Relaxed structures from a DFT study of Ru at the coincidence interface of Cu(111) with Ta-terminated trigonal Ta2N(0001)

They can include metastable forms and reference structures, such as a clean host or a free molecule. Learned potentials proposed many of the starting structures, and made any amorphous part.

A slab (Cu91N18RuTa36), relaxed in r2SCAN with the first 31 atoms held:
146
Lattice="8.849 2.1896 0 -6.3207 6.5687 0 0 0 35.14" pbc="T T F"
N -0.431 1.711 12.709
N 2.533 2.427 12.674
N 5.499 3.151 12.709
N -2.539 3.864 12.709
N 0.419 4.607 12.664
N 3.376 5.342 12.664
N -4.642 6.074 12.674
N -1.684 6.795 12.674
N 1.262 7.536 12.664
Ta 1.276 1.212 13.966
Ta 4.213 1.922 13.966
Ta 7.211 2.633 14.022
Ta -0.839 3.453 14.022
Ta 2.1 4.133 13.972
Ta 5.005 4.83 14.022
Ta -2.961 5.592 13.966
Ta 0.01 6.317 13.972
Ta 2.946 7.035 13.972
Cu 0.289 0.513 16.234
Cu 1.651 2.758 16.191
Cu 4.101 3.126 16.234
Cu 0.535 4.931 16.152
Cu -4.488 5.143 16.191
Cu -1.862 5.087 16.234
Cu 3.038 5.28 16.152
Cu -3.371 7.288 16.15
Cu 1.484 7.273 16.152
Cu -0.956 7.393 16.191
Cu -0.789 2.671 16.403
Cu 6.509 2.981 16.403
Cu 5.657 5.264 16.403
Ru 7.162 2.662 4.655
Ta 6.743 4.365 6.392
Ta -0.42 8.021 6.396
Ta 2.525 8.75 6.396
Ta 0.859 2.926 6.518
Ta 3.77 3.646 6.517
Ta -1.27 5.099 6.511
Ta 1.691 5.805 6.523
Ta 4.64 6.562 6.512
Ta -3.37 7.283 6.511
N -0.431 1.685 7.744
N 5.489 3.151 7.744
N 1.261 7.544 7.743
N 2.53 2.415 7.793
N -2.531 3.894 7.796
N 0.413 4.611 7.795
N 3.379 5.346 7.795
N -4.621 6.067 7.795
N -1.697 6.791 7.795
Ta 1.266 1.202 9.047
Ta 4.214 1.931 9.048
Ta 7.163 2.665 9.002
Ta 2.108 4.125 9.037
Ta -0.846 3.396 9.051
Ta 5.059 4.859 9.052
Ta -2.95 5.584 9.066
Ta -0.005 6.314 9.05
Ta 2.953 7.048 9.05
Ta 0.841 2.907 11.4
Ta 3.794 3.635 11.402
Ta 6.743 4.368 11.421
Ta -1.268 5.095 11.412
Ta 1.687 5.825 11.392
Ta 4.639 6.554 11.41
Ta -3.371 7.29 11.402
Ta -0.422 8.022 11.4
Ta 2.531 8.753 11.4
Cu 2.962 2.174 18.297
Cu 7.944 2.171 18.34
Cu -0.8 4.321 18.34
Cu 1.742 4.356 18.256
Cu 4.238 4.431 18.339
Cu 0.382 6.521 18.256
Cu -4.633 6.574 18.297
Cu -2.117 6.554 18.297
Cu 2.937 6.615 18.256
Cu 0.468 2.13 18.39
Cu 5.412 2.17 18.389
Cu -3.346 4.435 18.39
Cu 6.744 4.371 18.468
Cu 1.687 5.829 20.332
Cu -0.829 1.442 20.44
Cu 1.705 1.444 20.412
Cu 4.201 1.438 20.412
Cu 0.441 3.64 20.392
Cu 2.955 3.638 20.372
Cu 5.465 3.635 20.44
Cu -2.103 3.656 20.44
Cu -3.373 5.848 20.412
Cu -0.845 5.827 20.373
Cu 4.206 5.846 20.391
Cu 0.415 8.004 20.392
Cu 2.951 8.024 20.373
Cu 0.423 5.101 22.439
Cu 2.944 5.095 22.438
Cu 1.688 7.28 22.438
Cu 0.428 0.71 22.472
Cu -0.838 2.909 22.476
Cu 1.687 2.907 22.461
Cu 4.205 2.903 22.473
Cu 6.742 2.9 22.476
Cu -4.637 5.097 22.46
Cu -2.106 5.106 22.473
Cu 5.473 5.098 22.476
Cu -3.372 7.286 22.485
Cu -0.844 7.284 22.461
Cu 0.42 2.177 24.531
Cu 2.944 2.181 24.536
Cu 5.473 2.179 24.532
Cu 8.005 2.173 24.525
Cu -3.373 4.37 24.531
Cu -0.842 4.372 24.524
Cu 1.681 4.37 24.515
Cu 4.206 4.37 24.525
Cu 6.739 4.368 24.533
Cu -4.636 6.555 24.537
Cu -2.107 6.561 24.536
Cu 0.42 6.559 24.515
Cu 2.947 6.556 24.515
Cu -0.847 1.441 26.584
Cu 1.68 1.442 26.591
Cu 4.209 1.445 26.591
Cu -2.109 3.635 26.584
Cu 0.417 3.634 26.581
Cu 2.942 3.634 26.584
Cu 5.47 3.635 26.584
Cu -3.374 5.822 26.591
Cu -0.845 5.824 26.584
Cu 1.681 5.823 26.577
Cu 4.208 5.824 26.582
Cu 0.417 8.012 26.582
Cu 2.946 8.01 26.585
Cu 0.416 0.711 28.628
Cu -0.847 2.901 28.624
Cu 1.68 2.902 28.627
Cu 4.208 2.903 28.627
Cu 6.737 2.902 28.624
Cu -4.639 5.091 28.628
Cu -2.109 5.092 28.627
Cu 0.418 5.091 28.623
Cu 2.944 5.092 28.624
Cu 5.473 5.093 28.625
Cu -3.375 7.281 28.632
Cu -0.846 7.282 28.626
Cu 1.681 7.28 28.624

A slab (Cu91N18RuTa36, net moment 0.5 μB), relaxed in r2SCAN with the first 31 atoms held:
146
Lattice="8.849 2.1896 0 -6.3207 6.5687 0 0 0 35.14" pbc="T T F"
N -0.431 1.711 12.709
N 2.533 2.427 12.674
N 5.499 3.151 12.709
N -2.539 3.864 12.709
N 0.419 4.607 12.664
N 3.376 5.342 12.664
N -4.642 6.074 12.674
N -1.684 6.795 12.674
N 1.262 7.536 12.664
Ta 1.276 1.212 13.966
Ta 4.213 1.922 13.966
Ta 7.211 2.633 14.022
Ta -0.839 3.453 14.022
Ta 2.1 4.133 13.972
Ta 5.005 4.83 14.022
Ta -2.961 5.592 13.966
Ta 0.01 6.317 13.972
Ta 2.946 7.035 13.972
Cu 0.289 0.513 16.234
Cu 1.651 2.758 16.191
Cu 4.101 3.126 16.234
Cu 0.535 4.931 16.152
Cu -4.488 5.143 16.191
Cu -1.862 5.087 16.234
Cu 3.038 5.28 16.152
Cu -3.371 7.288 16.15
Cu 1.484 7.273 16.152
Cu -0.956 7.393 16.191
Cu -0.789 2.671 16.403
Cu 6.509 2.981 16.403
Cu 5.657 5.264 16.403
Ru -0.42 1.694 4.633
Ta -0.006 0.012 6.399
Ta -2.087 2.175 6.396
Ta 0.826 2.896 6.399
Ta 3.793 3.64 6.528
Ta -1.265 5.096 6.474
Ta 1.685 5.83 6.535
Ta 4.634 6.559 6.529
Ta -3.373 7.29 6.473
Ta -0.422 8.021 6.475
N -0.423 1.694 7.783
N 2.53 2.414 7.785
N 5.482 3.147 7.785
N -2.52 3.888 7.786
N 0.41 4.613 7.786
N 3.374 5.342 7.797
N -4.628 6.079 7.784
N -1.685 6.802 7.759
N 1.254 7.538 7.786
Ta 2.107 4.124 9.041
Ta 5.06 4.856 9.043
Ta 2.948 7.049 9.041
Ta 1.275 1.204 9.054
Ta 4.217 1.928 9.053
Ta 7.155 2.659 9.058
Ta -0.845 3.406 9.059
Ta -2.943 5.593 9.053
Ta -0.009 6.317 9.057
Ta 0.841 2.907 11.405
Ta 3.796 3.635 11.397
Ta 6.74 4.369 11.427
Ta -1.27 5.097 11.408
Ta 1.685 5.828 11.387
Ta 4.64 6.555 11.396
Ta -3.37 7.287 11.399
Ta -0.423 8.022 11.406
Ta 2.531 8.75 11.407
Cu 2.962 2.17 18.297
Cu 7.943 2.167 18.34
Cu -0.801 4.317 18.34
Cu 1.741 4.351 18.255
Cu 4.237 4.428 18.339
Cu 0.381 6.518 18.256
Cu -4.634 6.57 18.298
Cu -2.118 6.551 18.297
Cu 2.936 6.612 18.256
Cu 0.467 2.125 18.389
Cu 5.411 2.166 18.389
Cu -3.347 4.431 18.39
Cu 6.743 4.368 18.468
Cu 1.685 5.822 20.331
Cu -0.831 1.435 20.44
Cu 1.703 1.438 20.412
Cu 4.199 1.431 20.412
Cu -2.105 3.649 20.44
Cu 0.439 3.634 20.392
Cu 2.953 3.631 20.372
Cu 5.463 3.629 20.439
Cu -3.375 5.842 20.413
Cu -0.847 5.821 20.373
Cu 4.204 5.839 20.391
Cu 0.413 7.997 20.391
Cu 2.949 8.017 20.373
Cu 0.421 5.092 22.439
Cu 2.941 5.086 22.438
Cu 1.686 7.27 22.438
Cu 0.425 0.701 22.472
Cu -0.841 2.9 22.476
Cu 1.684 2.898 22.46
Cu 4.203 2.894 22.473
Cu 6.74 2.89 22.476
Cu -4.639 5.087 22.46
Cu -2.109 5.096 22.473
Cu 5.471 5.089 22.476
Cu -3.374 7.277 22.485
Cu -0.846 7.275 22.461
Cu 0.417 2.165 24.531
Cu 2.941 2.169 24.536
Cu 5.47 2.168 24.531
Cu 8.002 2.162 24.525
Cu -3.376 4.359 24.531
Cu -0.845 4.361 24.524
Cu 1.678 4.359 24.515
Cu 4.203 4.359 24.525
Cu 6.737 4.357 24.532
Cu -4.639 6.544 24.536
Cu -2.11 6.55 24.536
Cu 0.418 6.547 24.515
Cu 2.944 6.545 24.515
Cu -0.851 1.428 26.584
Cu 1.677 1.429 26.59
Cu 4.205 1.432 26.59
Cu -2.112 3.622 26.584
Cu 0.414 3.62 26.581
Cu 2.938 3.621 26.584
Cu 5.467 3.622 26.584
Cu -3.377 5.809 26.591
Cu -0.848 5.811 26.584
Cu 1.677 5.81 26.577
Cu 4.204 5.811 26.582
Cu 0.414 7.999 26.582
Cu 2.942 7.997 26.584
Cu 0.412 0.697 28.628
Cu -0.851 2.888 28.624
Cu 1.676 2.888 28.627
Cu 4.205 2.889 28.627
Cu 6.733 2.888 28.624
Cu -4.643 5.077 28.628
Cu -2.113 5.078 28.627
Cu 0.415 5.077 28.623
Cu 2.941 5.078 28.624
Cu 5.47 5.079 28.625
Cu -3.379 7.267 28.632
Cu -0.849 7.268 28.626
Cu 1.678 7.266 28.624

A slab (Cu90N18RuTa36), relaxed in r2SCAN with the first 31 atoms held:
145
Lattice="8.849 2.1896 0 -6.3207 6.5687 0 0 0 35.14" pbc="T T F"
N -0.431 1.711 12.709
N 2.533 2.427 12.674
N 5.499 3.151 12.709
N -2.539 3.864 12.709
N 0.419 4.607 12.664
N 3.376 5.342 12.664
N -4.642 6.074 12.674
N -1.684 6.795 12.674
N 1.262 7.536 12.664
Ta 1.276 1.212 13.966
Ta 4.213 1.922 13.966
Ta 7.211 2.633 14.022
Ta -0.839 3.453 14.022
Ta 2.1 4.133 13.972
Ta 5.005 4.83 14.022
Ta -2.961 5.592 13.966
Ta 0.01 6.317 13.972
Ta 2.946 7.035 13.972
Cu 0.289 0.513 16.234
Cu 1.651 2.758 16.191
Cu 4.101 3.126 16.234
Cu 0.535 4.931 16.152
Cu -4.488 5.143 16.191
Cu -1.862 5.087 16.234
Cu 3.038 5.28 16.152
Cu -3.371 7.288 16.15
Cu 1.484 7.273 16.152
Cu -0.956 7.393 16.191
Cu -0.789 2.671 16.403
Cu 6.509 2.981 16.403
Cu 5.657 5.264 16.403
Ta 0.841 2.908 6.503
Ta 3.793 3.638 6.503
Ta 6.741 4.367 6.499
Ta -1.265 5.095 6.503
Ta 1.685 5.827 6.508
Ta 4.636 6.556 6.503
Ta -3.372 7.287 6.502
Ta -0.421 8.018 6.503
Ta 2.527 8.748 6.502
N -0.424 1.69 7.779
N 2.528 2.419 7.778
N 5.48 3.152 7.78
N -2.527 3.877 7.78
N 0.419 4.607 7.78
N 3.374 5.338 7.78
N -4.635 6.069 7.778
N -1.686 6.798 7.779
N 1.263 7.532 7.78
Ta 1.264 1.204 9.039
Ta 4.214 1.933 9.039
Ta 7.163 2.663 9.043
Ta -0.842 3.392 9.043
Ta 2.108 4.123 9.042
Ta 5.057 4.853 9.043
Ta -2.95 5.582 9.039
Ta -0.001 6.311 9.042
Ta 2.949 7.043 9.041
Ta 0.839 2.904 11.396
Ta 3.797 3.633 11.397
Ta 6.743 4.367 11.417
Ta -1.269 5.096 11.397
Ta 1.686 5.827 11.388
Ta 4.641 6.554 11.397
Ta -3.371 7.287 11.389
Ta -0.422 8.022 11.396
Ta 2.53 8.752 11.397
Cu 2.961 2.167 18.295
Cu 7.942 2.163 18.34
Cu -0.804 4.314 18.338
Cu 1.74 4.349 18.257
Cu 4.236 4.426 18.34
Cu -2.12 6.547 18.296
Cu 0.381 6.513 18.257
Cu -4.636 6.566 18.3
Cu 2.936 6.608 18.257
Cu 0.467 2.123 18.388
Cu 5.41 2.162 18.387
Cu -3.348 4.428 18.391
Cu 6.742 4.362 18.466
Cu 1.685 5.816 20.335
Cu -0.831 1.43 20.437
Cu 1.701 1.432 20.412
Cu 4.197 1.426 20.41
Cu -2.108 3.64 20.438
Cu 0.434 3.63 20.39
Cu 2.951 3.625 20.373
Cu 5.461 3.622 20.439
Cu -3.378 5.836 20.414
Cu -0.85 5.815 20.372
Cu 4.202 5.835 20.396
Cu 0.41 7.991 20.391
Cu 2.945 8.011 20.376
Cu 0.416 5.089 22.439
Cu 2.94 5.08 22.445
Cu 1.682 7.264 22.444
Cu 0.424 0.696 22.472
Cu -0.844 2.894 22.472
Cu 1.679 2.894 22.459
Cu 4.2 2.888 22.473
Cu 6.74 2.885 22.473
Cu -4.643 5.084 22.466
Cu -2.113 5.088 22.47
Cu 5.467 5.081 22.476
Cu -3.377 7.273 22.485
Cu -0.851 7.269 22.46
Cu 0.413 2.161 24.526
Cu 2.93 2.169 24.532
Cu 5.477 2.163 24.527
Cu 8.009 2.153 24.526
Cu -3.384 4.343 24.532
Cu 4.2 4.349 24.527
Cu 6.737 4.348 24.526
Cu -0.849 4.351 24.517
Cu 1.671 4.36 24.517
Cu -4.64 6.538 24.539
Cu -2.116 6.531 24.531
Cu 0.413 6.541 24.518
Cu 2.94 6.537 24.525
Cu -0.852 1.423 26.585
Cu 1.649 1.421 26.601
Cu -2.111 3.614 26.584
Cu 0.411 3.614 26.581
Cu 2.924 3.642 26.597
Cu 5.478 3.641 26.594
Cu -3.394 5.779 26.603
Cu -0.836 5.784 26.593
Cu 1.675 5.81 26.589
Cu 4.197 5.803 26.594
Cu 0.442 7.992 26.595
Cu 2.946 7.988 26.597
Ru 4.205 1.425 26.655
Cu 0.4 0.688 28.647
Cu -0.851 2.882 28.627
Cu 1.668 2.887 28.64
Cu 6.74 2.887 28.638
Cu -2.113 5.064 28.64
Cu 0.423 5.066 28.64
Cu 5.471 5.086 28.641
Cu 4.206 2.919 28.682
Cu -4.652 5.069 28.657
Cu 2.941 5.082 28.653
Cu -3.408 7.247 28.686
Cu -0.822 7.245 28.682
Cu 1.685 7.256 28.653

A slab (Cu90N18RuTa36, net moment 0.5 μB), relaxed in r2SCAN with the first 31 atoms held:
145
Lattice="8.849 2.1896 0 -6.3207 6.5687 0 0 0 35.14" pbc="T T F"
N -0.431 1.711 12.709
N 2.533 2.427 12.674
N 5.499 3.151 12.709
N -2.539 3.864 12.709
N 0.419 4.607 12.664
N 3.376 5.342 12.664
N -4.642 6.074 12.674
N -1.684 6.795 12.674
N 1.262 7.536 12.664
Ta 1.276 1.212 13.966
Ta 4.213 1.922 13.966
Ta 7.211 2.633 14.022
Ta -0.839 3.453 14.022
Ta 2.1 4.133 13.972
Ta 5.005 4.83 14.022
Ta -2.961 5.592 13.966
Ta 0.01 6.317 13.972
Ta 2.946 7.035 13.972
Cu 0.289 0.513 16.234
Cu 1.651 2.758 16.191
Cu 4.101 3.126 16.234
Cu 0.535 4.931 16.152
Cu -4.488 5.143 16.191
Cu -1.862 5.087 16.234
Cu 3.038 5.28 16.152
Cu -3.371 7.288 16.15
Cu 1.484 7.273 16.152
Cu -0.956 7.393 16.191
Cu -0.789 2.671 16.403
Cu 6.509 2.981 16.403
Cu 5.657 5.264 16.403
Ru 2.526 2.427 4.634
Ta 2.944 0.743 6.399
Ta 0.861 2.904 6.399
Ta 3.778 3.625 6.399
Ta 6.741 4.371 6.524
Ta -1.266 5.099 6.528
Ta 1.685 5.83 6.48
Ta 4.636 6.559 6.528
Ta -0.423 8.023 6.474
Ta 2.526 8.752 6.474
N -0.422 1.685 7.786
N 2.528 2.423 7.782
N 5.481 3.147 7.786
N -2.527 3.88 7.796
N 0.426 4.616 7.786
N 3.365 5.344 7.786
N -4.645 6.076 7.784
N -1.679 6.81 7.784
N 1.263 7.534 7.76
Ta -0.84 3.395 9.042
Ta 5.055 4.855 9.043
Ta -2.951 5.588 9.038
Ta 1.256 1.2 9.055
Ta 4.224 1.934 9.055
Ta 7.165 2.657 9.056
Ta 2.106 4.136 9.058
Ta 0.006 6.321 9.056
Ta 2.94 7.049 9.056
Ta 0.836 2.906 11.406
Ta 3.799 3.636 11.408
Ta 6.742 4.368 11.416
Ta -1.27 5.096 11.397
Ta 1.685 5.829 11.397
Ta 4.64 6.556 11.396
Ta -3.37 7.285 11.399
Ta -0.421 8.023 11.407
Ta 2.529 8.753 11.407
Cu 2.963 2.171 18.297
Cu 7.944 2.166 18.339
Cu -0.8 4.317 18.34
Cu 1.741 4.351 18.255
Cu 4.237 4.428 18.34
Cu 0.381 6.517 18.255
Cu -4.633 6.57 18.298
Cu -2.118 6.55 18.298
Cu 2.936 6.611 18.256
Cu 0.467 2.124 18.389
Cu 5.412 2.166 18.388
Cu -3.347 4.431 18.39
Cu 6.744 4.367 18.468
Cu 1.686 5.821 20.331
Cu -0.831 1.434 20.438
Cu 1.704 1.438 20.413
Cu 4.2 1.432 20.411
Cu -2.105 3.648 20.441
Cu 0.439 3.631 20.392
Cu 2.952 3.63 20.373
Cu 5.462 3.628 20.439
Cu -3.374 5.842 20.414
Cu -0.846 5.819 20.372
Cu 4.204 5.839 20.393
Cu 0.413 7.996 20.39
Cu 2.95 8.018 20.373
Cu 0.423 5.09 22.438
Cu 2.941 5.088 22.439
Cu 1.688 7.272 22.434
Cu 0.428 0.704 22.471
Cu -0.839 2.898 22.477
Cu 1.685 2.899 22.468
Cu 4.2 2.895 22.473
Cu 6.74 2.892 22.472
Cu -4.637 5.09 22.46
Cu -2.106 5.096 22.474
Cu 5.471 5.089 22.477
Cu -3.372 7.28 22.486
Cu -0.845 7.275 22.457
Cu 0.421 2.166 24.541
Cu 2.94 2.17 24.546
Cu 5.469 2.166 24.524
Cu 8.004 2.165 24.518
Cu -3.374 4.359 24.528
Cu -0.837 4.356 24.521
Cu 1.68 4.356 24.524
Cu 4.198 4.356 24.522
Cu 6.736 4.354 24.53
Cu -2.106 6.55 24.533
Cu 0.422 6.545 24.506
Cu 2.945 6.547 24.512
Cu -4.637 6.551 24.535
Cu -0.842 1.432 26.582
Cu 4.2 1.435 26.588
Cu 1.679 1.454 26.627
Cu -2.108 3.625 26.573
Cu 0.435 3.609 26.614
Cu 2.921 3.611 26.619
Cu 5.465 3.624 26.57
Cu -3.378 5.811 26.58
Cu -0.844 5.807 26.569
Cu 1.681 5.803 26.574
Cu 4.209 5.808 26.572
Cu 0.416 7.999 26.566
Cu 2.948 8 26.57
Cu 0.401 0.676 28.595
Cu -0.871 2.887 28.592
Cu 4.233 2.889 28.594
Cu 6.742 2.888 28.618
Cu -4.636 5.085 28.623
Cu -2.105 5.071 28.622
Cu 0.407 5.101 28.589
Cu 2.956 5.102 28.592
Cu 5.464 5.079 28.62
Cu -3.362 7.246 28.601
Cu -0.849 7.274 28.62
Cu 1.677 7.262 28.617
